Relaxed structures from a DFT study of HCl adsorbed on bare TiN(100)

They can include metastable forms and reference structures, such as a clean host or a free molecule. Learned potentials proposed many of the starting structures, and made any amorphous part.

A slab (ClHN52Ti52), relaxed in r2SCAN+rVV10 with the first 52 atoms held:
106
Lattice="10.77 0 0 0 10.77 0 0 0 23" pbc="T T F"
N 0 0 5
Ti 2.071 0.414 5
N 4.142 0.828 5
Ti 6.213 1.243 5
N 8.285 1.657 5
Ti 10.356 2.071 5
N 1.657 2.485 5
Ti 3.728 2.9 5
N 5.799 3.314 5
Ti 7.87 3.728 5
N 9.941 4.142 5
Ti 1.243 4.557 5
N 3.314 4.971 5
Ti 5.385 5.385 5
N 7.456 5.799 5
Ti 9.527 6.213 5
N 0.828 6.628 5
Ti 2.9 7.042 5
N 4.971 7.456 5
Ti 7.042 7.87 5
N 9.113 8.285 5
Ti 0.414 8.699 5
N 2.485 9.113 5
Ti 4.557 9.527 5
N 6.628 9.941 5
Ti 8.699 10.356 5
Ti 0 0 7.112
N 2.071 0.414 7.112
Ti 4.142 0.828 7.112
N 6.213 1.243 7.112
Ti 8.285 1.657 7.112
N 10.356 2.071 7.112
Ti 1.657 2.485 7.112
N 3.728 2.9 7.112
Ti 5.799 3.314 7.112
N 7.87 3.728 7.112
Ti 9.941 4.142 7.112
N 1.243 4.557 7.112
Ti 3.314 4.971 7.112
N 5.385 5.385 7.112
Ti 7.456 5.799 7.112
N 9.527 6.213 7.112
Ti 0.828 6.628 7.112
N 2.9 7.042 7.112
Ti 4.971 7.456 7.112
N 7.042 7.87 7.112
Ti 9.113 8.285 7.112
N 0.414 8.699 7.112
Ti 2.485 9.113 7.112
N 4.557 9.527 7.112
Ti 6.628 9.941 7.112
N 8.699 10.356 7.112
N 0.001 0.001 9.239
Ti 2.08 0.413 9.215
N 4.143 0.827 9.234
Ti 6.207 1.241 9.214
N 8.285 1.652 9.234
Ti 10.358 2.074 9.223
N 1.657 2.485 9.234
Ti 3.729 2.891 9.215
N 5.801 3.312 9.234
Ti 7.871 3.735 9.224
N 9.939 4.145 9.239
Ti 1.236 4.556 9.224
N 3.316 4.97 9.235
Ti 5.392 5.382 9.224
N 7.456 5.802 9.239
Ti 9.524 6.23 9.228
N 0.827 6.626 9.238
Ti 2.89 7.043 9.222
N 4.971 7.457 9.236
Ti 7.067 7.874 9.225
Ti 0.394 8.691 9.224
N 2.482 9.112 9.235
Ti 4.559 9.535 9.212
N 6.628 9.94 9.237
Ti 8.699 10.335 9.22
N 9.115 8.285 9.272
Ti 0.014 0.02 11.233
Ti 4.143 0.826 11.228
Ti 8.277 1.636 11.223
Ti 1.67 2.486 11.227
Ti 5.804 3.299 11.226
Ti 9.95 4.044 11.223
Ti 3.335 4.963 11.227
Ti 7.363 5.79 11.226
Ti 0.922 6.636 11.226
Ti 4.948 7.463 11.223
Ti 2.487 9.125 11.223
Ti 6.609 9.936 11.231
N 7.024 7.868 11.337
N 0.432 8.704 11.337
N 2.08 0.414 11.374
N 6.206 1.243 11.373
N 10.362 2.061 11.391
N 3.73 2.893 11.376
N 7.868 3.724 11.379
N 1.247 4.55 11.378
N 5.378 5.38 11.389
N 2.905 7.046 11.389
Ti 9.098 8.414 11.392
N 4.556 9.533 11.374
N 8.691 10.375 11.367
N 9.539 6.162 11.467
H 9.496 6.377 12.48
Cl 9.141 8.168 13.802

A slab (ClHN52Ti52), relaxed in r2SCAN+rVV10 with the first 52 atoms held:
106
Lattice="10.77 0 0 0 10.77 0 0 0 23" pbc="T T F"
N 0 0 5
Ti 2.071 0.414 5
N 4.142 0.828 5
Ti 6.213 1.243 5
N 8.285 1.657 5
Ti 10.356 2.071 5
N 1.657 2.485 5
Ti 3.728 2.9 5
N 5.799 3.314 5
Ti 7.87 3.728 5
N 9.941 4.142 5
Ti 1.243 4.557 5
N 3.314 4.971 5
Ti 5.385 5.385 5
N 7.456 5.799 5
Ti 9.527 6.213 5
N 0.828 6.628 5
Ti 2.9 7.042 5
N 4.971 7.456 5
Ti 7.042 7.87 5
N 9.113 8.285 5
Ti 0.414 8.699 5
N 2.485 9.113 5
Ti 4.557 9.527 5
N 6.628 9.941 5
Ti 8.699 10.356 5
Ti 0 0 7.112
N 2.071 0.414 7.112
Ti 4.142 0.828 7.112
N 6.213 1.243 7.112
Ti 8.285 1.657 7.112
N 10.356 2.071 7.112
Ti 1.657 2.485 7.112
N 3.728 2.9 7.112
Ti 5.799 3.314 7.112
N 7.87 3.728 7.112
Ti 9.941 4.142 7.112
N 1.243 4.557 7.112
Ti 3.314 4.971 7.112
N 5.385 5.385 7.112
Ti 7.456 5.799 7.112
N 9.527 6.213 7.112
Ti 0.828 6.628 7.112
N 2.9 7.042 7.112
Ti 4.971 7.456 7.112
N 7.042 7.87 7.112
Ti 9.113 8.285 7.112
N 0.414 8.699 7.112
Ti 2.485 9.113 7.112
N 4.557 9.527 7.112
Ti 6.628 9.941 7.112
N 8.699 10.356 7.112
Ti 2.074 0.417 9.223
N 4.143 0.828 9.234
Ti 6.214 1.234 9.215
N 8.286 1.655 9.234
Ti 10.357 2.078 9.224
N 1.654 2.489 9.239
Ti 3.721 2.9 9.224
N 5.801 3.313 9.235
Ti 7.877 3.725 9.224
N 9.941 4.145 9.239
Ti 1.24 4.574 9.227
N 3.312 4.969 9.239
Ti 5.375 5.386 9.223
N 7.457 5.8 9.236
Ti 9.552 6.217 9.225
Ti 2.879 7.034 9.224
N 4.967 7.455 9.235
Ti 7.045 7.878 9.212
N 9.114 8.284 9.237
Ti 0.415 8.678 9.22
N 2.487 9.114 9.239
Ti 4.565 9.526 9.214
N 6.628 9.94 9.234
Ti 8.692 10.354 9.215
N 0 10.765 9.234
N 0.83 6.629 9.272
Ti 4.155 0.829 11.227
Ti 8.289 1.642 11.226
Ti 1.666 2.387 11.224
Ti 5.82 3.306 11.227
Ti 9.848 4.133 11.226
Ti 3.408 4.979 11.226
Ti 7.433 5.806 11.223
Ti 4.973 7.468 11.223
Ti 9.095 8.279 11.231
Ti 2.5 9.133 11.233
Ti 6.628 9.939 11.228
Ti 10.762 10.749 11.223
N 9.509 6.211 11.337
N 2.918 7.046 11.336
N 2.078 0.404 11.391
N 6.215 1.236 11.376
N 10.353 2.067 11.379
N 3.732 2.893 11.378
N 7.864 3.723 11.389
N 5.39 5.389 11.389
Ti 0.813 6.759 11.393
N 7.041 7.876 11.374
N 0.406 8.719 11.367
N 4.566 9.527 11.374
N 8.692 10.356 11.373
N 1.254 4.505 11.469
H 1.211 4.725 12.481
Cl 0.853 6.527 13.804

A slab (ClHN52Ti52), relaxed in r2SCAN+rVV10 with the first 52 atoms held:
106
Lattice="10.77 0 0 0 10.77 0 0 0 23" pbc="T T F"
N 0 0 5
Ti 2.071 0.414 5
N 4.142 0.828 5
Ti 6.213 1.243 5
N 8.285 1.657 5
Ti 10.356 2.071 5
N 1.657 2.485 5
Ti 3.728 2.9 5
N 5.799 3.314 5
Ti 7.87 3.728 5
N 9.941 4.142 5
Ti 1.243 4.557 5
N 3.314 4.971 5
Ti 5.385 5.385 5
N 7.456 5.799 5
Ti 9.527 6.213 5
N 0.828 6.628 5
Ti 2.9 7.042 5
N 4.971 7.456 5
Ti 7.042 7.87 5
N 9.113 8.285 5
Ti 0.414 8.699 5
N 2.485 9.113 5
Ti 4.557 9.527 5
N 6.628 9.941 5
Ti 8.699 10.356 5
Ti 0 0 7.112
N 2.071 0.414 7.112
Ti 4.142 0.828 7.112
N 6.213 1.243 7.112
Ti 8.285 1.657 7.112
N 10.356 2.071 7.112
Ti 1.657 2.485 7.112
N 3.728 2.9 7.112
Ti 5.799 3.314 7.112
N 7.87 3.728 7.112
Ti 9.941 4.142 7.112
N 1.243 4.557 7.112
Ti 3.314 4.971 7.112
N 5.385 5.385 7.112
Ti 7.456 5.799 7.112
N 9.527 6.213 7.112
Ti 0.828 6.628 7.112
N 2.9 7.042 7.112
Ti 4.971 7.456 7.112
N 7.042 7.87 7.112
Ti 9.113 8.285 7.112
N 0.414 8.699 7.112
Ti 2.485 9.113 7.112
N 4.557 9.527 7.112
Ti 6.628 9.941 7.112
N 8.699 10.356 7.112
Ti 2.065 0.417 9.224
N 4.14 0.83 9.235
Ti 6.22 1.243 9.224
N 8.287 1.654 9.239
Ti 10.355 2.064 9.224
N 1.655 2.487 9.234
Ti 3.727 2.908 9.215
N 5.799 3.315 9.234
Ti 7.868 3.725 9.223
N 9.941 4.147 9.234
Ti 1.249 4.558 9.214
N 3.313 4.973 9.234
Ti 5.377 5.386 9.215
N 7.455 5.798 9.239
Ti 9.527 6.234 9.22
N 0.828 6.629 9.237
Ti 2.897 7.035 9.212
N 4.974 7.457 9.235
Ti 7.062 7.878 9.224
Ti 0.389 8.695 9.225
N 2.485 9.112 9.236
Ti 4.566 9.527 9.222
N 6.63 9.943 9.239
Ti 8.702 10.339 9.227
N 0 10.767 9.239
N 9.111 8.284 9.272
Ti 0.094 0.009 11.227
Ti 4.121 0.836 11.227
Ti 8.276 1.755 11.224
Ti 1.653 2.5 11.226
Ti 5.786 3.314 11.227
Ti 9.949 4.164 11.223
Ti 3.313 4.974 11.228
Ti 7.442 5.779 11.233
Ti 0.847 6.633 11.231
Ti 4.969 7.445 11.223
Ti 2.509 9.106 11.223
Ti 6.534 9.934 11.226
N 7.024 7.866 11.337
N 0.432 8.701 11.337
N 2.078 0.419 11.389
N 6.209 1.25 11.378
N 10.359 2.076 11.379
N 3.726 2.906 11.376
N 7.864 3.738 11.391
N 1.25 4.556 11.373
N 5.376 5.385 11.374
N 9.535 6.194 11.367
N 2.9 7.036 11.374
Ti 9.128 8.154 11.393
N 4.551 9.524 11.39
N 8.687 10.407 11.469
H 8.73 10.188 12.481
Cl 9.086 8.393 13.805

A slab (ClHN52Ti52), relaxed in r2SCAN+rVV10 with the first 52 atoms held:
106
Lattice="10.77 0 0 0 10.77 0 0 0 23" pbc="T T F"
N 0 0 5
Ti 2.071 0.414 5
N 4.142 0.828 5
Ti 6.213 1.243 5
N 8.285 1.657 5
Ti 10.356 2.071 5
N 1.657 2.485 5
Ti 3.728 2.9 5
N 5.799 3.314 5
Ti 7.87 3.728 5
N 9.941 4.142 5
Ti 1.243 4.557 5
N 3.314 4.971 5
Ti 5.385 5.385 5
N 7.456 5.799 5
Ti 9.527 6.213 5
N 0.828 6.628 5
Ti 2.9 7.042 5
N 4.971 7.456 5
Ti 7.042 7.87 5
N 9.113 8.285 5
Ti 0.414 8.699 5
N 2.485 9.113 5
Ti 4.557 9.527 5
N 6.628 9.941 5
Ti 8.699 10.356 5
Ti 0 0 7.112
N 2.071 0.414 7.112
Ti 4.142 0.828 7.112
N 6.213 1.243 7.112
Ti 8.285 1.657 7.112
N 10.356 2.071 7.112
Ti 1.657 2.485 7.112
N 3.728 2.9 7.112
Ti 5.799 3.314 7.112
N 7.87 3.728 7.112
Ti 9.941 4.142 7.112
N 1.243 4.557 7.112
Ti 3.314 4.971 7.112
N 5.385 5.385 7.112
Ti 7.456 5.799 7.112
N 9.527 6.213 7.112
Ti 0.828 6.628 7.112
N 2.9 7.042 7.112
Ti 4.971 7.456 7.112
N 7.042 7.87 7.112
Ti 9.113 8.285 7.112
N 0.414 8.699 7.112
Ti 2.485 9.113 7.112
N 4.557 9.527 7.112
Ti 6.628 9.941 7.112
N 8.699 10.356 7.112
N 10.765 0 9.234
Ti 2.079 0.413 9.224
N 4.145 0.828 9.239
Ti 6.217 1.218 9.225
N 8.284 1.657 9.237
Ti 10.354 2.078 9.215
N 1.655 2.484 9.234
Ti 3.726 2.893 9.224
N 5.8 3.313 9.236
Ti 7.878 3.725 9.212
N 9.94 4.141 9.234
Ti 1.234 4.556 9.215
N 3.313 4.968 9.235
Ti 5.386 5.395 9.223
N 7.455 5.803 9.235
Ti 9.526 6.205 9.215
N 0.828 6.627 9.234
Ti 2.9 7.049 9.224
N 4.969 7.458 9.239
Ti 7.034 7.891 9.224
N 9.114 8.284 9.239
Ti 0.417 8.696 9.223
N 2.489 9.116 9.239
Ti 4.574 9.53 9.227
Ti 8.678 10.355 9.22
N 6.628 9.94 9.272
Ti 10.749 0.007 11.222
Ti 4.133 0.922 11.226
Ti 8.28 1.675 11.231
Ti 1.642 2.481 11.226
Ti 5.807 3.337 11.223
Ti 9.939 4.142 11.228
Ti 3.306 4.95 11.227
Ti 7.468 5.797 11.223
Ti 0.829 6.615 11.227
Ti 4.979 7.362 11.226
Ti 9.133 8.27 11.233
Ti 2.387 9.104 11.223
N 6.211 1.26 11.337
N 7.047 7.852 11.337
N 2.067 0.417 11.379
N 10.356 2.078 11.373
N 3.724 2.906 11.389
N 7.877 3.729 11.374
N 1.236 4.555 11.376
N 5.389 5.38 11.39
N 9.527 6.205 11.374
N 2.893 7.038 11.378
N 0.404 8.692 11.391
Ti 6.758 9.957 11.394
N 8.719 10.364 11.366
N 4.506 9.516 11.47
H 4.721 9.558 12.482
Cl 6.527 9.917 13.804

A slab (ClHN52Ti52), relaxed in r2SCAN+rVV10 with the first 52 atoms held:
106
Lattice="10.77 0 0 0 10.77 0 0 0 23" pbc="T T F"
N 0 0 5
Ti 2.071 0.414 5
N 4.142 0.828 5
Ti 6.213 1.243 5
N 8.285 1.657 5
Ti 10.356 2.071 5
N 1.657 2.485 5
Ti 3.728 2.9 5
N 5.799 3.314 5
Ti 7.87 3.728 5
N 9.941 4.142 5
Ti 1.243 4.557 5
N 3.314 4.971 5
Ti 5.385 5.385 5
N 7.456 5.799 5
Ti 9.527 6.213 5
N 0.828 6.628 5
Ti 2.9 7.042 5
N 4.971 7.456 5
Ti 7.042 7.87 5
N 9.113 8.285 5
Ti 0.414 8.699 5
N 2.485 9.113 5
Ti 4.557 9.527 5
N 6.628 9.941 5
Ti 8.699 10.356 5
Ti 0 0 7.112
N 2.071 0.414 7.112
Ti 4.142 0.828 7.112
N 6.213 1.243 7.112
Ti 8.285 1.657 7.112
N 10.356 2.071 7.112
Ti 1.657 2.485 7.112
N 3.728 2.9 7.112
Ti 5.799 3.314 7.112
N 7.87 3.728 7.112
Ti 9.941 4.142 7.112
N 1.243 4.557 7.112
Ti 3.314 4.971 7.112
N 5.385 5.385 7.112
Ti 7.456 5.799 7.112
N 9.527 6.213 7.112
Ti 0.828 6.628 7.112
N 2.9 7.042 7.112
Ti 4.971 7.456 7.112
N 7.042 7.87 7.112
Ti 9.113 8.285 7.112
N 0.414 8.699 7.112
Ti 2.485 9.113 7.112
N 4.557 9.527 7.112
Ti 6.628 9.941 7.112
N 8.699 10.356 7.112
N 10.769 0 9.237
Ti 2.07 0.421 9.215
N 4.141 0.827 9.234
Ti 6.211 1.236 9.224
N 8.285 1.656 9.236
Ti 10.363 2.069 9.212
N 1.655 2.485 9.234
Ti 3.719 2.899 9.215
N 5.798 3.312 9.235
Ti 7.871 3.738 9.223
N 9.941 4.146 9.235
Ti 1.242 4.548 9.214
N 3.313 4.97 9.234
Ti 5.385 5.392 9.224
N 7.455 5.801 9.239
Ti 9.519 6.234 9.224
N 0.829 6.627 9.239
Ti 2.902 7.039 9.223
N 4.974 7.459 9.239
Ti 7.059 7.874 9.227
Ti 0.394 8.698 9.22
N 2.48 9.113 9.234
Ti 4.564 9.526 9.224
N 6.631 9.941 9.239
Ti 8.702 10.331 9.225
N 9.114 8.283 9.272
Ti 10.765 0.018 11.231
Ti 4.127 0.824 11.226
Ti 8.292 1.68 11.223
Ti 1.654 2.485 11.228
Ti 5.792 3.293 11.227
Ti 9.953 4.14 11.223
Ti 3.314 4.958 11.227
Ti 7.464 5.705 11.226
Ti 0.849 6.613 11.233
Ti 4.872 7.447 11.224
Ti 2.464 9.121 11.222
Ti 6.618 10.035 11.226
N 9.532 6.195 11.337
N 8.696 10.374 11.337
N 2.072 0.421 11.373
N 6.209 1.249 11.389
N 10.362 2.072 11.374
N 3.721 2.898 11.376
N 7.874 3.723 11.39
N 1.243 4.548 11.374
N 5.378 5.381 11.378
N 2.89 7.035 11.391
Ti 9.244 8.3 11.393
N 0.434 8.707 11.367
N 4.552 9.53 11.379
N 6.991 7.859 11.47
H 7.21 7.902 12.481
Cl 9.011 8.26 13.804

A slab (ClHN52Ti52), relaxed in r2SCAN+rVV10 with the first 52 atoms held:
106
Lattice="10.77 0 0 0 10.77 0 0 0 23" pbc="T T F"
N 0 0 5
Ti 2.071 0.414 5
N 4.142 0.828 5
Ti 6.213 1.243 5
N 8.285 1.657 5
Ti 10.356 2.071 5
N 1.657 2.485 5
Ti 3.728 2.9 5
N 5.799 3.314 5
Ti 7.87 3.728 5
N 9.941 4.142 5
Ti 1.243 4.557 5
N 3.314 4.971 5
Ti 5.385 5.385 5
N 7.456 5.799 5
Ti 9.527 6.213 5
N 0.828 6.628 5
Ti 2.9 7.042 5
N 4.971 7.456 5
Ti 7.042 7.87 5
N 9.113 8.285 5
Ti 0.414 8.699 5
N 2.485 9.113 5
Ti 4.557 9.527 5
N 6.628 9.941 5
Ti 8.699 10.356 5
Ti 0 0 7.112
N 2.071 0.414 7.112
Ti 4.142 0.828 7.112
N 6.213 1.243 7.112
Ti 8.285 1.657 7.112
N 10.356 2.071 7.112
Ti 1.657 2.485 7.112
N 3.728 2.9 7.112
Ti 5.799 3.314 7.112
N 7.87 3.728 7.112
Ti 9.941 4.142 7.112
N 1.243 4.557 7.112
Ti 3.314 4.971 7.112
N 5.385 5.385 7.112
Ti 7.456 5.799 7.112
N 9.527 6.213 7.112
Ti 0.828 6.628 7.112
N 2.9 7.042 7.112
Ti 4.971 7.456 7.112
N 7.042 7.87 7.112
Ti 9.113 8.285 7.112
N 0.414 8.699 7.112
Ti 2.485 9.113 7.112
N 4.557 9.527 7.112
Ti 6.628 9.941 7.112
N 8.699 10.356 7.112
Ti 2.046 0.411 9.225
N 4.141 0.828 9.236
Ti 6.223 1.242 9.222
N 8.286 1.658 9.239
Ti 10.359 2.054 9.228
N 1.657 2.482 9.239
Ti 3.722 2.902 9.224
N 5.797 3.315 9.235
Ti 7.877 3.728 9.224
N 9.944 4.139 9.239
Ti 1.241 4.549 9.224
N 3.312 4.972 9.234
Ti 5.384 5.394 9.215
N 7.456 5.8 9.234
Ti 9.525 6.211 9.223
N 0.828 6.633 9.234
Ti 2.906 7.044 9.214
N 4.97 7.458 9.234
Ti 7.034 7.871 9.215
N 9.112 8.284 9.239
Ti 0.414 8.719 9.22
N 2.485 9.114 9.237
Ti 4.554 9.52 9.212
N 6.631 9.942 9.235
Ti 8.719 10.364 9.224
N 10.768 -0.001 9.272
Ti 4.165 0.821 11.223
Ti 8.191 1.649 11.226
Ti 1.75 2.495 11.227
Ti 5.778 3.321 11.227
Ti 9.933 4.24 11.224
Ti 3.309 4.986 11.226
Ti 7.443 5.799 11.227
Ti 0.836 6.649 11.222
Ti 4.97 7.459 11.228
Ti 9.099 8.265 11.233
Ti 2.504 9.118 11.231
Ti 6.626 9.93 11.223
N 2.089 0.417 11.338
N 8.681 10.351 11.337
N 6.208 1.239 11.389
N 3.735 2.904 11.389
N 7.866 3.735 11.378
N 1.246 4.561 11.379
N 5.383 5.392 11.376
N 9.521 6.223 11.391
N 2.907 7.041 11.373
N 7.033 7.87 11.374
N 0.422 8.679 11.367
N 4.557 9.521 11.374
Ti 0.015 10.639 11.393
N 10.344 2.123 11.469
H 10.388 1.901 12.48
Cl 10.746 0.101 13.804

A slab (ClHN52Ti52), relaxed in r2SCAN+rVV10 with the first 52 atoms held:
106
Lattice="10.77 0 0 0 10.77 0 0 0 23" pbc="T T F"
N 0 0 5
Ti 2.071 0.414 5
N 4.142 0.828 5
Ti 6.213 1.243 5
N 8.285 1.657 5
Ti 10.356 2.071 5
N 1.657 2.485 5
Ti 3.728 2.9 5
N 5.799 3.314 5
Ti 7.87 3.728 5
N 9.941 4.142 5
Ti 1.243 4.557 5
N 3.314 4.971 5
Ti 5.385 5.385 5
N 7.456 5.799 5
Ti 9.527 6.213 5
N 0.828 6.628 5
Ti 2.9 7.042 5
N 4.971 7.456 5
Ti 7.042 7.87 5
N 9.113 8.285 5
Ti 0.414 8.699 5
N 2.485 9.113 5
Ti 4.557 9.527 5
N 6.628 9.941 5
Ti 8.699 10.356 5
Ti 0 0 7.112
N 2.071 0.414 7.112
Ti 4.142 0.828 7.112
N 6.213 1.243 7.112
Ti 8.285 1.657 7.112
N 10.356 2.071 7.112
Ti 1.657 2.485 7.112
N 3.728 2.9 7.112
Ti 5.799 3.314 7.112
N 7.87 3.728 7.112
Ti 9.941 4.142 7.112
N 1.243 4.557 7.112
Ti 3.314 4.971 7.112
N 5.385 5.385 7.112
Ti 7.456 5.799 7.112
N 9.527 6.213 7.112
Ti 0.828 6.628 7.112
N 2.9 7.042 7.112
Ti 4.971 7.456 7.112
N 7.042 7.87 7.112
Ti 9.113 8.285 7.112
N 0.414 8.699 7.112
Ti 2.485 9.113 7.112
N 4.557 9.527 7.112
Ti 6.628 9.941 7.112
N 8.699 10.356 7.112
Ti 2.07 0.407 9.224
N 4.141 0.83 9.234
Ti 6.212 1.251 9.215
N 8.284 1.658 9.234
Ti 10.353 2.069 9.223
N 1.657 2.49 9.234
Ti 3.734 2.901 9.214
N 5.798 3.316 9.234
Ti 7.862 3.729 9.215
N 9.94 4.141 9.239
Ti 1.242 4.577 9.22
N 3.313 4.972 9.237
Ti 5.382 5.378 9.212
N 7.46 5.8 9.235
Ti 9.548 6.222 9.224
Ti 2.875 7.039 9.225
N 4.97 7.455 9.236
Ti 7.052 7.87 9.223
N 9.115 8.286 9.239
Ti 0.417 8.682 9.226
N 2.485 9.11 9.239
Ti 4.55 9.53 9.224
N 6.625 9.943 9.235
Ti 8.705 10.356 9.225
N 0.003 10.767 9.239
N 0.827 6.627 9.272
Ti 10.761 0.098 11.224
Ti 4.138 0.843 11.226
Ti 8.272 1.657 11.227
Ti 1.664 2.506 11.222
Ti 5.799 3.317 11.228
Ti 9.927 4.122 11.233
Ti 3.332 4.976 11.231
Ti 7.454 5.788 11.223
Ti 4.994 7.449 11.223
Ti 9.019 8.277 11.226
Ti 2.579 9.123 11.227
Ti 6.606 9.949 11.227
N 9.509 6.209 11.336
N 2.917 7.045 11.337
N 2.074 0.419 11.379
N 6.212 1.25 11.376
N 10.349 2.081 11.391
N 3.735 2.899 11.373
N 7.861 3.728 11.374
N 1.25 4.537 11.367
N 5.385 5.379 11.374
Ti 0.844 6.497 11.393
N 7.037 7.867 11.39
N 4.563 9.532 11.389
N 8.695 10.363 11.378
N 0.403 8.751 11.47
H 0.446 8.531 12.482
Cl 0.803 6.732 13.804

A slab (ClHN52Ti52), relaxed in rev-vdW-DF2 with the first 52 atoms held:
106
Lattice="10.7851 0 0 0 10.7851 0 0 0 23.0322" pbc="T T F"
N 0 0 5.007
Ti 2.074 0.415 5.007
N 4.148 0.829 5.007
Ti 6.222 1.245 5.007
N 8.297 1.659 5.007
Ti 10.37 2.074 5.007
N 1.659 2.489 5.007
Ti 3.733 2.904 5.007
N 5.807 3.319 5.007
Ti 7.881 3.733 5.007
N 9.955 4.148 5.007
Ti 1.245 4.563 5.007
N 3.319 4.978 5.007
Ti 5.393 5.393 5.007
N 7.466 5.807 5.007
Ti 9.54 6.222 5.007
N 0.829 6.637 5.007
Ti 2.904 7.052 5.007
N 4.978 7.466 5.007
Ti 7.052 7.881 5.007
N 9.126 8.297 5.007
Ti 0.415 8.711 5.007
N 2.489 9.126 5.007
Ti 4.563 9.54 5.007
N 6.637 9.955 5.007
Ti 8.711 10.37 5.007
Ti 0 0 7.122
N 2.074 0.415 7.122
Ti 4.148 0.829 7.122
N 6.222 1.245 7.122
Ti 8.297 1.659 7.122
N 10.37 2.074 7.122
Ti 1.659 2.489 7.122
N 3.733 2.904 7.122
Ti 5.807 3.319 7.122
N 7.881 3.733 7.122
Ti 9.955 4.148 7.122
N 1.245 4.563 7.122
Ti 3.319 4.978 7.122
N 5.393 5.393 7.122
Ti 7.466 5.807 7.122
N 9.54 6.222 7.122
Ti 0.829 6.637 7.122
N 2.904 7.052 7.122
Ti 4.978 7.466 7.122
N 7.052 7.881 7.122
Ti 9.126 8.297 7.122
N 0.415 8.711 7.122
Ti 2.489 9.126 7.122
N 4.563 9.54 7.122
Ti 6.637 9.955 7.122
N 8.711 10.37 7.122
Ti 2.075 0.408 9.231
Ti 6.222 1.249 9.23
Ti 10.368 2.08 9.231
Ti 3.731 2.904 9.234
Ti 7.877 3.762 9.234
Ti 1.234 4.595 9.233
Ti 5.41 5.396 9.229
Ti 9.547 6.223 9.242
N 0.826 6.636 9.243
Ti 2.878 7.047 9.233
Ti 7.063 7.855 9.231
Ti 0.421 8.677 9.237
Ti 4.564 9.54 9.234
Ti 8.712 10.365 9.231
N 4.148 0.83 9.252
N 8.296 1.665 9.253
N 1.656 2.495 9.253
N 5.807 3.322 9.255
N 9.954 4.151 9.261
N 3.32 4.979 9.258
N 7.471 5.809 9.281
N 4.975 7.465 9.256
N 9.128 8.294 9.261
N 2.489 9.123 9.257
N 6.639 9.949 9.253
N 0.001 10.779 9.253
Ti -0.001 0.002 11.242
Ti 4.147 0.831 11.246
Ti 8.3 1.655 11.242
Ti 1.656 2.487 11.242
Ti 3.31 4.977 11.249
Ti 4.986 7.463 11.246
Ti 6.637 9.957 11.242
Ti 5.81 3.326 11.25
Ti 9.952 4.155 11.26
N 5.376 5.389 11.345
N 9.544 6.223 11.341
Ti 9.128 8.289 11.26
Ti 2.489 9.121 11.254
N 2.074 0.414 11.391
N 6.223 1.245 11.39
N 10.37 2.074 11.389
N 3.73 2.903 11.389
N 7.883 3.719 11.35
N 1.247 4.552 11.369
N 2.915 7.054 11.367
N 7.049 7.896 11.351
N 0.414 8.722 11.37
N 4.566 9.541 11.389
N 8.712 10.371 11.389
Ti 7.46 5.808 11.482
Ti 0.839 6.638 11.458
H 0.842 6.64 13.218
Cl 7.431 5.8 13.811

A slab (ClHN52Ti52), relaxed in vdW-DF2 with the first 52 atoms held:
106
Lattice="11.0371 0 0 0 11.0371 0 0 0 23.5704" pbc="T T F"
N 0 0 5.124
Ti 2.122 0.424 5.124
N 4.245 0.849 5.124
Ti 6.367 1.274 5.124
N 8.491 1.698 5.124
Ti 10.613 2.122 5.124
N 1.698 2.547 5.124
Ti 3.821 2.972 5.124
N 5.943 3.396 5.124
Ti 8.065 3.821 5.124
N 10.188 4.245 5.124
Ti 1.274 4.67 5.124
N 3.396 5.094 5.124
Ti 5.519 5.519 5.124
N 7.641 5.943 5.124
Ti 9.763 6.367 5.124
N 0.849 6.792 5.124
Ti 2.972 7.217 5.124
N 5.094 7.641 5.124
Ti 7.217 8.065 5.124
N 9.339 8.491 5.124
Ti 0.424 8.915 5.124
N 2.547 9.339 5.124
Ti 4.67 9.763 5.124
N 6.792 10.188 5.124
Ti 8.915 10.613 5.124
Ti 0 0 7.288
N 2.122 0.424 7.288
Ti 4.245 0.849 7.288
N 6.367 1.274 7.288
Ti 8.491 1.698 7.288
N 10.613 2.122 7.288
Ti 1.698 2.547 7.288
N 3.821 2.972 7.288
Ti 5.943 3.396 7.288
N 8.065 3.821 7.288
Ti 10.188 4.245 7.288
N 1.274 4.67 7.288
Ti 3.396 5.094 7.288
N 5.519 5.519 7.288
Ti 7.641 5.943 7.288
N 9.763 6.367 7.288
Ti 0.849 6.792 7.288
N 2.972 7.217 7.288
Ti 5.094 7.641 7.288
N 7.217 8.065 7.288
Ti 9.339 8.491 7.288
N 0.424 8.915 7.288
Ti 2.547 9.339 7.288
N 4.67 9.763 7.288
Ti 6.792 10.188 7.288
N 8.915 10.613 7.288
Ti 2.123 0.416 9.448
Ti 6.368 1.281 9.447
Ti 10.61 2.131 9.449
Ti 8.916 10.604 9.448
N 4.244 0.849 9.478
N 8.491 1.704 9.481
N 1.694 2.554 9.481
Ti 3.818 2.973 9.452
N 5.943 3.4 9.48
Ti 8.059 3.863 9.457
N 10.187 4.248 9.485
Ti 1.259 4.716 9.454
N 3.397 5.096 9.484
Ti 5.544 5.524 9.453
N 7.646 5.945 9.498
Ti 9.771 6.369 9.471
N 0.845 6.791 9.454
Ti 2.938 7.21 9.454
N 5.091 7.639 9.483
Ti 7.232 8.026 9.454
N 9.341 8.488 9.485
Ti 0.433 8.866 9.458
N 2.547 9.335 9.482
Ti 4.672 9.763 9.452
N 6.795 10.181 9.481
N 0.001 11.03 9.481
Ti 11.035 0.003 11.51
Ti 4.244 0.852 11.515
Ti 8.496 1.691 11.51
Ti 1.694 2.542 11.51
Ti 5.948 3.403 11.518
Ti 10.185 4.255 11.526
Ti 3.385 5.092 11.516
Ti 5.106 7.639 11.513
Ti 9.341 8.48 11.526
Ti 2.547 9.336 11.521
Ti 6.791 10.192 11.51
N 2.122 0.424 11.646
N 6.368 1.274 11.643
N 10.613 2.121 11.644
N 3.817 2.971 11.644
N 8.068 3.809 11.609
N 1.277 4.665 11.63
N 5.507 5.516 11.605
N 9.771 6.369 11.602
N 2.975 7.218 11.628
N 7.213 8.076 11.611
N 0.425 8.919 11.63
N 4.672 9.764 11.644
N 8.915 10.614 11.643
Ti 7.627 5.943 11.808
Ti 0.864 6.796 11.8
H 0.865 6.797 13.549
Cl 7.607 5.936 14.166
